Hexagonal V2CSb from first principles

This crystal was built from Ti2CSb (P63/mmc; itself a constructed crystal) by replacing Ti by V.

The geometry is from r2SCAN (our DFT code, 500 eV cutoff) under symmetry constraints. Single-point runs followed with RPA@r2SCAN (VASP). Values from the hybrid HSE06 (our DFT code) and PBEsol (our DFT code) follow a separate relaxation.

Computing times, on virtual CPUs of a shared AMD EPYC server
Method | k-points | One run
r2SCAN (our DFT code) | 12×12×3 | 40 s on 1 CPU
PBEsol (our DFT code) | 12×12×3 | 30 s on 1 CPU
r2SCAN+SOC (VASP) | 12×12×3 | not given
SCAN (VASP) | 12×12×3 | not given
OFR2 (VASP) | 12×12×3 | not given
HSE06 (our DFT code) | 10×10×3 | 80 s on 4 CPUs
HISS (our DFT code) | 10×10×3 | 44 s on 4 CPUs
RPA@r2SCAN (VASP) | n/a | not given
PBEsol+DMFT (w2dynamics) | 14×14×4 | not given
One run is the wall time to compute the 8-atom cell from scratch, at fixed geometry with those k-points, plus any analysis of its bands, orbitals and charges, which differs between methods. The RPA's time for a cell covers about twenty starts of its program, on the primitive cell and several k-meshes, which count as one run. DMFT's k-points and times are for primitive cells, which can have fewer atoms, and one run covers its bands and all the iterations of its loop.

The formation energy's elemental references include diamond-cubic C. The RPA's numerical error is about 5 meV per atom in a crystal with a clear gap and 15 in one without, or at times three times that, so it doesn't resolve smaller differences. HSE06 tends to make a metal's bands too wide and its moments too large, so a GGA is often nearer to measurement. The density of states is a broadened average over interpolated bands, and can be 20% or more from the value at the Fermi level itself.

The crystal is hexagonal (P63/mmc). Its primitive cell in extended XYZ format, in Å:
8
Lattice="3.1772 0 0 -1.5886 2.7516 0 0 0 12.402" pbc="T T T"
C 0 0 0
C 0 0 6.201
V 0 1.834 7.148
V 1.589 0.917 5.254
V 1.589 0.917 0.947
V 0 1.834 11.455
Sb 0 1.834 3.101
Sb 1.589 0.917 9.302

Property | r2SCAN | HSE06 | PBEsol | RPA@r2SCAN
Formation energy (eV/atom) | −0.367 | −0.383 | −0.377 | −0.359
Volume per atom (Å³) | 13.55 | 13.33 | 13.20 | n/a
Bulk modulus (GPa) | 153 | n/a | 164 | n/a
Density of states at E_F (states/eV per atom) | 0.93 | 0.57 | 1.02 | n/a
Shear modulus (GPa) | 48 | n/a | 59 | n/a
Debye temperature from elasticity (K) | 363 | n/a | 400 | n/a
Highest phonon at Γ (cm⁻¹) | n/a | 676 | 671 | n/a

It has no band gap in r2SCAN, and the states at the Fermi level are mainly V d. It has none in HSE06 or HISS either. Dynamical mean-field theory (PBEsol+DMFT in w2dynamics; U = 4.9 eV and J = 0.64 eV on V d; a static U of 2 eV on Sb p) describes the paramagnet at 600 K. Such results depend on U and J, and some true Mott insulators stay metals. The paramagnet is a Fermi liquid. It has a mass enhancement of 1.3 and no large unscreened d moment.

At 0 K, PBEsol finds no imaginary vibration at the zone centre.